Relaxed structures from a DFT study of an O vacancy holding one H in amorphous InGaZnO4

They can include metastable forms and reference structures, such as a clean host or a free molecule. Learned potentials proposed many of the starting structures, and made any amorphous part.

A periodic cell (Ga24HIn24O95Zn24, charge +1), relaxed in r2SCAN:
168
Lattice="12.9318 0 0 0 12.9318 0 0 0 12.9318" pbc="T T T"
O 11.089 1.667 0.019
O 10.533 7.885 0.029
O 4.453 8.767 0.233
Zn 2.698 9.667 0.227
O 0.071 6.213 0.343
Zn 11.043 6.1 0.415
In 6.335 7.253 0.4
O 1.775 11.666 0.499
O 2.559 1.434 0.674
Ga 3.298 5.447 0.743
O 7.851 5.78 0.724
O 5.296 1.127 0.851
Ga 1.47 2.881 0.939
O 1.019 9.12 0.923
Ga 0.161 10.783 1.019
In 5.606 10.296 1.091
In 11.008 3.274 1.422
O 4.933 5.903 1.356
Ga 0.562 7.496 1.575
Ga 8.703 11.641 1.556
O 8.883 3.26 1.793
O 2.315 4.245 1.85
Zn 10.438 8.651 1.778
O 6.863 11.899 1.814
O 6.786 8.742 1.888
Zn 2.645 12.749 1.855
O 12.914 2.598 1.975
O 10.822 5.286 2.241
O 4.11 11.356 2.309
O 1.948 6.637 2.441
O 9.558 10.24 2.4
O 9.66 0.007 2.476
In 8.725 5.431 2.575
O 12.197 8.07 2.803
O 12.596 11.049 2.751
In 5.366 0.202 2.899
In 8.679 1.63 3.143
Zn 5.331 5.394 3.101
O 9.383 7.455 3.091
O 6.635 1.779 3.344
O 3.102 0.777 3.418
Ga 1.46 4.972 3.384
In 8.005 8.994 3.54
Zn 10.872 11.652 3.462
O 2.403 9.12 3.69
Ga 12.857 2.306 3.82
O 11.021 2.675 3.844
O 7.122 5.024 3.843
Ga 2.908 7.399 3.847
Zn 0.408 9.584 3.795
Ga 3.672 10.496 3.924
Zn 3.232 2.612 3.99
In 11.153 6.581 3.989
O 4.665 6.978 4.078
O 1.436 3.291 4.238
O 4.529 3.946 4.224
O 12.809 5.381 4.378
O 5.269 9.74 4.364
O 0.239 0.71 4.63
In 6.402 3.185 4.858
O 9.492 5.215 4.944
O 2.339 5.885 4.906
O 5.382 12.511 4.942
Ga 1.984 0.238 5.029
O 8.197 10.38 5.005
O 2.582 11.446 5.037
O 8.597 2.37 5.164
Ga 10.115 3.454 5.232
O 7.241 7.612 5.248
O 10.691 11.986 5.336
Ga 5.423 8.217 5.386
Ga 7.657 5.799 5.587
Zn 6.457 11.034 5.592
Zn 4.212 5.572 5.739
O 0.284 9.499 5.697
O 3.061 1.52 5.886
Ga 0.847 5.401 6.001
O 11.277 7.14 6.022
O 6.165 4.869 6.308
Zn 12.122 12.841 6.268
Ga 9.399 11.109 6.372
In 4.823 0.59 6.642
O 4.334 7.397 6.631
Zn 1.602 10.664 6.554
Zn 8.083 1.251 6.692
O 6.271 2.142 6.711
Ga 12.639 8.163 6.743
O 7.803 12.227 6.794
O 10.645 3.67 6.945
O 0.612 3.813 6.891
O 6.006 9.506 6.937
O 1.056 12.567 6.925
O 9.619 9.377 7.147
In 7.84 8.447 7.23
O 3.414 4.594 7.274
In 10.386 5.739 7.257
O 8.398 6.223 7.328
O 0.763 6.665 7.319
In 2.353 2.774 7.363
In 5.315 3.783 7.989
O 2.521 9.984 8.049
O 11.835 1.027 8.075
In 4.261 8.861 8.099
O 10.277 11.64 8.053
O 4.146 1.992 8.349
In 12.195 3.166 8.348
O 5.15 12.416 8.372
O 12.354 8.645 8.483
O 8.594 1.173 8.636
Zn 2.815 5.822 8.737
Zn 10.741 9.819 8.729
In 7.19 12.329 8.825
Ga 10.287 0.329 8.872
In 0.859 0.069 8.971
O 1.312 2.265 9.122
O 11.346 5.28 9.06
O 7.271 7.839 9.128
Zn 12.758 6.636 9.179
Zn 7.723 5.965 9.289
O 3.004 7.581 9.364
O 6.684 4.255 9.508
In 1.246 9.377 9.605
Ga 4.475 0.747 9.717
O 0.108 11.174 9.674
O 4.004 4.473 9.8
Zn 7.511 2.393 9.952
O 5.079 9.376 10.023
O 7.702 10.771 10.004
O 2.984 12.463 10.093
O 1.247 5.314 10.168
O 11.449 2.957 10.26
O 6.333 0.814 10.396
Ga 6.886 9.15 10.355
O 9.109 5.896 10.645
O 10.194 9.332 10.569
In 2.329 3.476 10.694
Ga 10.271 4.405 10.687
O 10.299 12.78 10.672
Zn 4.082 10.913 10.752
O 0.19 7.828 10.85
Ga 5.373 4.706 11.014
O 0.29 0.565 11.137
O 8.903 3.036 11.068
O 3.713 1.748 11.19
In 3.941 7.872 11.224
O 2.606 9.675 11.219
Zn 9.281 10.92 11.168
Zn 12.017 11.883 11.163
O 5.53 6.463 11.461
Zn 9.174 7.687 11.465
Ga 12.288 2.113 11.644
Ga 1.014 6.386 11.688
Zn 11.732 8.912 11.743
In 2.218 0.226 11.921
O 7.48 8.539 11.977
Zn 9.509 0.989 12.095
O 6.111 3.426 12.148
O 0.793 3.174 12.175
O 5.239 11.462 12.246
In 6.626 0.044 12.498
O 3.548 3.998 12.492
O 2.642 6.679 12.463
O 10.532 4.458 12.563
O 11.859 10.682 12.63
O 8.621 11.931 12.671
H 7.981 1.41 12.752
Ga 4.543 2.434 12.773
In 8.106 3.924 12.771

A periodic cell (Ga24HIn24O95Zn24, charge +1), relaxed in HSE06:
168
Lattice="12.9318 0 0 0 12.9318 0 0 0 12.9318" pbc="T T T"
H 7.874 1.372 0.017
O 11.071 1.658 0.02
O 10.545 7.846 0.002
In 7.79 3.639 0.102
O 4.619 8.655 0.17
Zn 2.745 9.073 0.2
O 0.13 6.318 0.331
Zn 11.12 6.085 0.43
In 6.375 7.203 0.386
O 1.632 11.931 0.497
O 2.583 1.583 0.618
Ga 3.302 5.486 0.708
O 7.795 5.62 0.733
O 5.174 1.061 0.87
Ga 1.396 2.955 0.902
O 1.104 9.176 1.043
Ga 0.233 10.838 1.013
In 5.599 10.242 1.164
O 4.941 5.873 1.34
In 10.972 3.25 1.444
Ga 0.557 7.54 1.628
Ga 8.684 11.638 1.563
Zn 10.425 8.644 1.741
O 2.249 4.328 1.777
Zn 2.708 12.818 1.786
O 8.874 3.207 1.881
O 6.813 8.701 1.901
O 6.861 11.875 1.853
O 12.884 2.594 1.952
O 10.81 5.279 2.249
O 4.107 11.345 2.328
O 9.547 10.231 2.369
O 9.655 0.004 2.461
O 1.961 6.696 2.468
In 8.732 5.442 2.571
O 12.593 11.049 2.732
O 12.17 8.09 2.803
In 5.373 0.18 2.922
Zn 5.338 5.407 3.097
O 9.381 7.452 3.071
In 8.676 1.57 3.213
O 6.639 1.769 3.338
O 3.125 0.793 3.394
Ga 1.471 5.008 3.367
Zn 10.876 11.643 3.43
In 8.03 8.993 3.542
Ga 12.857 2.316 3.796
O 7.135 5.022 3.839
O 2.408 9.127 3.779
Zn 0.413 9.626 3.804
O 11.026 2.677 3.858
Ga 2.92 7.409 3.896
Zn 3.233 2.628 3.996
In 11.152 6.592 3.98
Ga 3.662 10.512 3.951
O 4.683 6.992 4.062
O 1.436 3.306 4.164
O 4.554 3.939 4.201
O 12.836 5.435 4.356
O 5.263 9.756 4.374
O 0.253 0.722 4.597
In 6.407 3.187 4.847
O 9.496 5.225 4.919
O 2.373 5.864 4.891
Ga 1.995 0.262 4.965
O 8.201 10.398 4.979
O 5.399 12.528 4.961
O 2.608 11.489 5.077
O 8.592 2.357 5.182
Ga 10.1 3.463 5.225
O 7.257 7.614 5.251
O 10.652 12.008 5.297
Ga 5.447 8.223 5.368
Ga 7.665 5.796 5.58
Zn 6.467 11.035 5.599
Zn 4.248 5.575 5.739
O 0.25 9.592 5.697
O 3.038 1.53 5.874
Ga 0.862 5.441 5.985
O 11.292 7.191 5.987
Zn 12.098 12.83 6.215
O 6.187 4.851 6.31
Ga 9.393 11.121 6.365
In 4.792 0.599 6.64
O 4.346 7.42 6.599
Zn 1.589 10.718 6.585
Zn 8.048 1.256 6.729
O 6.244 2.142 6.691
Ga 12.657 8.215 6.713
O 7.819 12.226 6.828
O 10.594 3.693 6.931
O 0.624 3.847 6.854
O 6.032 9.495 6.942
O 0.985 12.598 6.943
O 3.45 4.559 7.244
In 10.406 5.78 7.22
O 0.849 6.766 7.231
In 7.842 8.419 7.245
O 9.578 9.408 7.162
In 2.335 2.782 7.348
O 8.414 6.217 7.311
In 5.32 3.739 7.989
O 2.527 9.975 8.045
O 10.353 11.671 8.011
O 11.759 1.118 8.082
In 4.274 8.888 8.067
O 4.114 1.958 8.341
In 12.15 3.296 8.332
O 5.152 12.432 8.345
O 12.408 8.724 8.452
O 8.547 1.158 8.691
Zn 2.883 5.808 8.687
Zn 10.75 9.827 8.708
O 11.562 5.359 8.837
In 7.151 12.308 8.843
In 0.641 0.187 8.922
Ga 10.252 0.335 8.874
O 1.25 2.329 9.085
Zn 12.859 6.724 9.112
O 7.319 7.797 9.141
Zn 7.725 5.9 9.286
O 3.123 7.547 9.302
O 6.677 4.176 9.532
In 1.282 9.475 9.633
Ga 4.446 0.713 9.729
O 0.173 11.256 9.73
O 4.003 4.433 9.755
Zn 7.489 2.358 10.026
O 5.131 9.363 10.003
O 7.721 10.748 9.979
O 11.304 3.003 10.224
O 1.318 5.389 10.186
O 3.114 12.385 10.246
O 6.29 0.765 10.445
Ga 6.931 9.122 10.352
O 9.228 5.847 10.527
O 10.205 9.335 10.553
In 2.282 3.513 10.655
O 10.289 12.75 10.664
O 0.236 7.899 10.82
Ga 10.105 4.281 10.905
Zn 4.124 10.839 10.917
O 0.214 0.664 11.078
O 3.603 1.792 11.137
Ga 5.29 4.606 11.053
In 4.086 7.794 11.103
O 2.663 9.557 11.25
Zn 9.278 10.927 11.152
Zn 12.029 11.916 11.209
O 8.776 2.972 11.322
Zn 9.227 7.637 11.401
O 5.574 6.354 11.453
Ga 12.199 2.207 11.621
Ga 1.056 6.476 11.67
Zn 11.731 8.916 11.73
In 2.122 0.294 11.863
O 7.528 8.441 11.945
O 0.748 3.206 12.129
Zn 9.512 0.882 12.182
O 5.95 3.283 12.181
O 5.373 11.339 12.314
O 3.525 4.077 12.419
O 2.677 6.82 12.488
In 6.565 0.037 12.557
O 10.779 4.409 12.598
O 11.924 10.659 12.631
O 8.632 11.963 12.677
Ga 4.326 2.366 12.81

A periodic cell (Ga24HIn24O95Zn24, net moment 1 μB), relaxed in r2SCAN:
168
Lattice="12.9318 0 0 0 12.9318 0 0 0 12.9318" pbc="T T T"
O 10.545 7.75 0.053
O 4.482 8.738 0.233
Zn 2.747 9.655 0.253
O 0.129 6.253 0.427
In 6.311 7.214 0.382
Zn 11.138 5.885 0.522
O 1.821 11.675 0.496
O 2.707 1.462 0.624
O 7.855 5.774 0.644
Ga 3.253 5.413 0.732
O 5.386 1.081 0.844
Ga 1.43 2.744 1.003
O 1.089 9.149 1.011
Ga 0.207 10.781 1.033
In 5.666 10.266 1.096
In 11.702 0.481 1.23
O 4.905 5.847 1.346
Ga 0.581 7.53 1.637
Ga 8.731 11.605 1.564
O 8.67 3.342 1.796
O 2.186 4.225 1.784
Zn 10.387 8.55 1.773
Zn 2.763 12.735 1.805
O 6.81 8.695 1.874
O 0.091 1.952 1.987
O 6.937 11.794 1.972
O 9.845 0.054 2.34
O 10.813 5.372 2.315
O 4.164 11.339 2.312
O 1.995 6.635 2.448
O 9.619 10.234 2.427
In 8.764 5.393 2.509
O 12.639 11.06 2.789
In 5.486 0.171 2.898
O 12.223 8.12 2.853
In 8.911 1.783 3.102
Zn 5.368 5.38 3.089
O 9.334 7.481 3.128
O 3.093 0.769 3.387
O 6.823 1.65 3.389
Ga 1.425 4.99 3.361
In 7.951 8.98 3.572
Zn 10.853 11.372 3.573
O 2.466 9.105 3.737
Ga 12.804 2.251 3.828
O 7.161 5.042 3.837
Zn 0.483 9.576 3.83
Ga 2.949 7.373 3.865
Ga 3.723 10.513 3.947
O 10.99 2.542 3.985
Zn 3.209 2.608 3.97
In 11.138 6.602 3.993
O 1.379 3.267 4.115
O 4.575 3.872 4.137
O 4.703 6.945 4.092
O 5.318 9.713 4.337
O 12.827 5.422 4.392
O 0.244 0.683 4.696
In 6.457 3.151 4.794
O 2.371 5.831 4.889
O 5.319 12.451 4.929
Ga 2.008 0.229 4.956
O 9.513 5.23 5.041
O 8.213 10.385 5.013
O 2.575 11.433 5.04
O 8.598 2.411 5.197
Ga 10.128 3.46 5.303
O 7.229 7.617 5.273
Ga 5.419 8.218 5.407
O 10.708 11.909 5.367
Ga 7.648 5.795 5.583
Zn 6.469 11.037 5.602
Zn 4.237 5.56 5.735
O 0.319 9.505 5.73
O 3.045 1.528 5.842
Ga 0.87 5.387 6
O 11.302 7.168 6.021
O 6.139 4.853 6.274
Zn 12.144 12.824 6.272
Ga 9.385 11.091 6.42
In 4.802 0.586 6.613
O 4.292 7.407 6.62
Zn 1.617 10.692 6.605
Zn 8.068 1.281 6.7
O 6.242 2.136 6.669
O 0.585 3.772 6.828
Ga 12.685 8.145 6.752
O 7.801 12.25 6.786
O 5.984 9.514 6.932
O 10.607 3.679 7.02
O 1.061 12.555 7.006
O 3.382 4.565 7.234
In 10.341 5.777 7.215
O 9.599 9.369 7.208
O 8.344 6.235 7.344
O 0.811 6.639 7.328
In 7.82 8.439 7.257
In 2.321 2.737 7.35
O 11.798 1.004 8.022
In 5.278 3.758 7.955
In 4.254 8.842 8.125
O 2.506 9.953 8.087
O 10.217 11.643 8.088
O 4.114 1.957 8.319
In 12.187 3.143 8.332
O 5.153 12.407 8.329
O 12.359 8.6 8.49
O 8.563 1.208 8.667
Zn 2.765 5.807 8.704
Zn 10.795 9.844 8.772
In 7.185 12.339 8.814
Ga 10.264 0.353 8.864
In 0.738 0.057 9.02
O 11.327 5.339 8.999
O 1.26 2.297 9.102
O 7.083 7.833 9.09
Zn 12.745 6.651 9.205
Zn 7.564 5.977 9.294
O 3.001 7.546 9.366
O 6.604 4.236 9.492
In 1.215 9.384 9.642
Ga 4.447 0.705 9.686
O 12.888 11.098 9.653
O 3.923 4.445 9.759
Zn 7.429 2.461 9.991
O 7.669 10.762 9.986
O 11.234 2.885 10.132
O 5.042 9.375 10.053
O 3.026 12.4 10.11
O 1.176 5.291 10.199
O 6.308 0.801 10.371
Ga 6.853 9.145 10.356
Ga 10.21 4.586 10.479
O 9.035 6.006 10.534
O 10.18 9.333 10.598
In 2.271 3.449 10.678
O 10.222 12.775 10.665
Zn 4.073 10.891 10.81
O 0.176 7.829 10.884
O 0.294 0.52 11.093
O 3.665 1.735 11.137
O 8.843 3.212 11.119
Ga 5.197 4.642 11.081
In 3.921 7.84 11.224
Zn 9.256 10.928 11.151
Zn 11.999 11.928 11.201
O 2.584 9.644 11.252
O 5.494 6.402 11.454
Zn 9.159 7.67 11.537
Zn 9.502 1.331 11.706
Ga 0.963 6.367 11.724
Ga 11.981 2.965 11.833
Zn 11.686 8.864 11.783
In 2.157 0.229 11.875
O 11.212 4.658 12.023
O 7.442 8.514 11.966
O 6.036 3.287 12.067
O 0.825 3.133 12.235
O 5.276 11.426 12.279
In 6.673 0.007 12.431
O 3.606 4.009 12.438
O 2.632 6.646 12.442
H 8.03 1.349 12.582
O 11.875 10.656 12.652
O 8.51 11.762 12.704
O 10.956 1.832 12.843
Ga 4.453 2.319 12.778
In 7.882 3.806 12.887

A periodic cell (Ga24HIn24O95Zn24, net moment 1 μB), relaxed in HSE06:
168
Lattice="12.9318 0 0 0 12.9318 0 0 0 12.9318" pbc="T T T"
O 10.543 7.759 0.051
O 4.497 8.739 0.224
Zn 2.744 9.625 0.239
O 0.134 6.291 0.408
In 6.305 7.213 0.384
Zn 11.152 5.899 0.522
O 1.828 11.687 0.488
O 2.697 1.465 0.609
Ga 3.262 5.405 0.724
O 7.832 5.762 0.652
O 5.372 1.065 0.839
Ga 1.431 2.752 0.998
O 1.105 9.157 1.043
Ga 0.229 10.789 1.035
In 5.665 10.26 1.114
In 11.693 0.504 1.248
O 4.895 5.862 1.357
Ga 0.579 7.537 1.644
Ga 8.725 11.617 1.568
O 8.669 3.345 1.784
O 2.167 4.243 1.776
Zn 10.383 8.549 1.779
Zn 2.8 12.747 1.787
O 6.801 8.693 1.884
O 0.092 1.96 1.985
O 6.937 11.783 1.989
O 9.828 0.077 2.334
O 10.795 5.39 2.315
O 4.173 11.339 2.329
O 9.611 10.243 2.417
In 8.756 5.395 2.499
O 1.971 6.641 2.476
O 12.641 11.064 2.781
In 5.51 0.161 2.908
O 12.212 8.114 2.852
In 8.902 1.8 3.094
Zn 5.362 5.385 3.098
O 9.326 7.482 3.131
O 3.095 0.777 3.387
O 6.824 1.66 3.382
Ga 1.416 4.997 3.367
In 7.952 8.974 3.569
Zn 10.851 11.371 3.558
Ga 12.805 2.25 3.825
O 7.167 5.039 3.831
O 2.459 9.1 3.761
Zn 0.473 9.574 3.831
Ga 2.937 7.37 3.884
O 10.995 2.546 3.982
Zn 3.201 2.616 3.984
In 11.13 6.601 3.991
Ga 3.708 10.507 3.952
O 1.371 3.274 4.107
O 4.584 3.865 4.135
O 4.688 6.944 4.103
O 12.819 5.428 4.397
O 5.295 9.715 4.359
O 0.255 0.692 4.701
In 6.459 3.156 4.784
Ga 2.017 0.235 4.936
O 2.362 5.826 4.901
O 5.344 12.474 4.935
O 9.508 5.224 5.039
O 8.202 10.374 5
O 2.586 11.446 5.053
O 8.605 2.405 5.187
Ga 10.126 3.461 5.295
O 7.221 7.611 5.273
Ga 5.415 8.216 5.412
O 10.697 11.898 5.355
Ga 7.651 5.792 5.576
Zn 6.461 11.025 5.606
Zn 4.237 5.564 5.747
O 0.306 9.51 5.73
O 3.033 1.52 5.859
Ga 0.858 5.391 6.002
O 11.28 7.178 6.01
O 6.152 4.841 6.267
Zn 12.138 12.806 6.262
Ga 9.378 11.082 6.408
In 4.8 0.596 6.605
O 6.238 2.136 6.647
O 4.297 7.407 6.622
Zn 1.611 10.694 6.61
Zn 8.054 1.265 6.686
Ga 12.662 8.155 6.747
O 7.808 12.234 6.793
O 0.61 3.785 6.853
O 5.978 9.497 6.941
O 10.638 3.698 6.997
O 1.031 12.541 7.027
O 3.412 4.552 7.249
In 10.343 5.781 7.202
O 9.562 9.37 7.208
O 8.352 6.23 7.334
O 0.774 6.651 7.312
In 7.804 8.425 7.251
In 2.337 2.742 7.363
In 5.294 3.744 7.941
O 11.777 1.016 8.03
In 4.246 8.828 8.127
O 2.496 9.916 8.081
O 10.244 11.633 8.064
O 4.128 1.959 8.316
In 12.187 3.144 8.32
O 5.164 12.429 8.308
O 12.353 8.619 8.482
O 8.553 1.184 8.662
Zn 2.795 5.779 8.742
Zn 10.763 9.821 8.766
In 7.174 12.334 8.808
Ga 10.249 0.33 8.853
In 0.686 0.08 9.01
O 11.311 5.367 8.99
O 1.264 2.299 9.095
O 7.115 7.833 9.092
Zn 12.751 6.661 9.191
Zn 7.579 5.97 9.288
O 3.047 7.52 9.368
O 6.594 4.226 9.481
In 1.212 9.408 9.643
Ga 4.454 0.706 9.687
O 12.918 11.115 9.668
O 3.917 4.416 9.777
Zn 7.426 2.455 10.003
O 5.053 9.356 10.044
O 7.656 10.768 9.983
O 11.255 2.927 10.124
O 1.189 5.296 10.209
O 3.091 12.384 10.155
O 6.303 0.79 10.377
Ga 6.86 9.14 10.352
Ga 10.223 4.598 10.478
O 9.03 5.992 10.545
O 10.17 9.342 10.605
In 2.264 3.441 10.688
O 10.228 12.767 10.653
Zn 4.105 10.864 10.839
O 0.188 7.845 10.868
O 0.318 0.524 11.078
O 3.656 1.744 11.132
O 8.847 3.203 11.124
Ga 5.195 4.631 11.081
In 3.938 7.83 11.221
O 2.596 9.619 11.242
Zn 9.238 10.94 11.152
Zn 12.013 11.936 11.205
O 5.486 6.385 11.467
Zn 9.157 7.67 11.536
Zn 9.512 1.324 11.703
Ga 0.982 6.395 11.713
Ga 11.979 2.98 11.833
Zn 11.681 8.875 11.782
In 2.164 0.223 11.863
O 11.194 4.653 12.038
O 7.433 8.499 11.961
O 6.039 3.289 12.072
O 0.821 3.139 12.233
O 5.31 11.403 12.304
In 6.666 0.005 12.433
O 2.643 6.649 12.446
O 3.608 3.997 12.45
H 8.01 1.351 12.575
O 11.905 10.665 12.654
O 8.503 11.781 12.712
O 10.979 1.815 12.821
Ga 4.452 2.31 12.77
In 7.884 3.809 12.879

A periodic cell (Ga24HIn24O95Zn24, charge -1), relaxed in r2SCAN:
168
Lattice="12.9318 0 0 0 12.9318 0 0 0 12.9318" pbc="T T T"
O 10.519 7.734 0.064
O 4.457 8.742 0.234
Zn 2.717 9.692 0.252
O 0.132 6.276 0.44
In 6.306 7.215 0.379
Zn 11.139 5.893 0.545
O 1.888 11.655 0.474
O 2.707 1.48 0.618
O 7.846 5.769 0.632
Ga 3.266 5.412 0.724
O 5.386 1.069 0.835
Ga 1.434 2.77 1.001
In 11.818 0.451 1.095
O 1.087 9.217 1.082
In 5.658 10.259 1.097
Ga 0.162 10.884 1.056
O 4.912 5.848 1.346
Ga 0.594 7.572 1.629
Ga 8.748 11.624 1.571
O 8.634 3.349 1.814
O 2.217 4.238 1.79
Zn 10.418 8.573 1.779
Zn 2.781 12.736 1.79
O 6.794 8.683 1.882
O 0.06 2.07 1.965
O 6.938 11.783 1.962
O 10.8 5.342 2.321
O 4.177 11.344 2.329
O 9.837 0.048 2.356
O 9.61 10.232 2.434
In 8.751 5.403 2.501
O 1.991 6.652 2.457
In 5.508 0.164 2.893
O 12.209 8.088 2.852
O 12.649 10.993 2.859
In 8.942 1.776 3.095
Zn 5.368 5.377 3.09
O 9.333 7.474 3.122
O 3.082 0.775 3.374
O 6.835 1.647 3.385
Ga 1.429 4.999 3.356
Zn 10.886 11.465 3.538
In 7.971 8.994 3.556
Ga 12.801 2.271 3.797
O 7.159 5.046 3.842
O 2.483 9.104 3.786
Zn 0.488 9.543 3.844
Ga 2.955 7.373 3.874
O 10.986 2.545 4.008
Zn 3.206 2.615 3.96
In 11.133 6.588 3.988
Ga 3.729 10.519 3.96
O 1.386 3.282 4.13
O 4.583 3.867 4.134
O 4.71 6.941 4.093
O 5.325 9.716 4.343
O 12.829 5.422 4.391
O 0.247 0.706 4.684
In 6.466 3.144 4.788
Ga 2.006 0.235 4.932
O 2.376 5.831 4.893
O 5.33 12.455 4.926
O 8.208 10.369 5.033
O 9.509 5.23 5.057
O 2.603 11.452 5.066
O 8.589 2.413 5.203
Ga 10.119 3.457 5.318
O 7.234 7.619 5.273
Ga 5.426 8.217 5.405
O 10.697 11.936 5.368
Ga 7.643 5.798 5.585
Zn 6.469 11.036 5.607
Zn 4.241 5.556 5.738
O 0.339 9.483 5.748
O 3.045 1.524 5.833
Ga 0.872 5.376 5.996
O 11.307 7.158 6.02
O 6.138 4.848 6.277
Zn 12.141 12.845 6.253
Ga 9.391 11.095 6.416
In 4.797 0.58 6.609
O 4.303 7.403 6.619
Zn 1.617 10.695 6.606
Zn 8.067 1.281 6.703
O 6.236 2.132 6.669
O 0.574 3.767 6.831
Ga 12.689 8.13 6.759
O 7.8 12.252 6.786
O 5.981 9.517 6.938
O 10.589 3.674 7.038
O 1.043 12.555 7.003
O 3.378 4.553 7.229
In 10.333 5.778 7.212
O 9.611 9.367 7.204
In 2.311 2.725 7.339
O 8.338 6.241 7.346
O 0.817 6.623 7.331
In 7.825 8.45 7.251
O 11.784 1.007 8.025
In 5.273 3.745 7.954
In 4.252 8.836 8.127
O 2.499 9.943 8.091
O 10.189 11.64 8.106
O 4.105 1.944 8.315
In 12.18 3.144 8.342
O 5.159 12.402 8.323
O 12.353 8.587 8.493
O 8.56 1.209 8.674
Zn 2.761 5.793 8.704
Zn 10.797 9.844 8.779
In 7.19 12.337 8.815
Ga 10.261 0.348 8.881
In 0.712 0.051 9.013
O 11.323 5.341 8.99
O 1.255 2.289 9.093
O 7.079 7.842 9.083
Zn 12.751 6.635 9.202
Zn 7.553 5.982 9.287
O 3.017 7.528 9.361
O 6.603 4.234 9.487
In 1.197 9.382 9.643
O 12.86 11.087 9.634
Ga 4.446 0.692 9.683
O 3.927 4.43 9.752
Zn 7.433 2.46 10.001
O 7.67 10.766 9.996
O 11.237 2.902 10.147
O 5.037 9.373 10.056
O 3.033 12.389 10.113
O 1.184 5.27 10.189
O 6.306 0.797 10.37
Ga 6.85 9.15 10.355
Ga 10.207 4.603 10.474
O 9.026 6.015 10.519
O 10.16 9.305 10.589
In 2.272 3.432 10.668
O 10.235 12.778 10.681
Zn 4.065 10.881 10.821
O 0.182 7.788 10.867
O 0.298 0.501 11.074
O 3.663 1.729 11.13
O 8.845 3.23 11.12
Ga 5.194 4.637 11.079
In 3.907 7.84 11.23
O 2.572 9.627 11.242
Zn 9.272 10.916 11.159
Zn 12.016 11.895 11.234
O 5.483 6.398 11.454
Zn 9.149 7.668 11.541
Zn 9.537 1.346 11.727
Ga 0.951 6.332 11.726
Zn 11.684 8.804 11.77
In 2.152 0.221 11.877
Ga 11.969 3.018 11.861
O 11.256 4.739 11.984
O 7.428 8.512 11.966
O 6.038 3.277 12.058
O 0.829 3.156 12.227
O 5.284 11.415 12.275
O 3.616 4.007 12.43
O 2.623 6.63 12.435
In 6.685 12.924 12.428
H 8.033 1.344 12.563
O 11.934 10.541 12.595
O 8.51 11.745 12.705
Ga 4.45 2.309 12.773
O 10.929 1.932 12.885
In 7.878 3.792 12.894
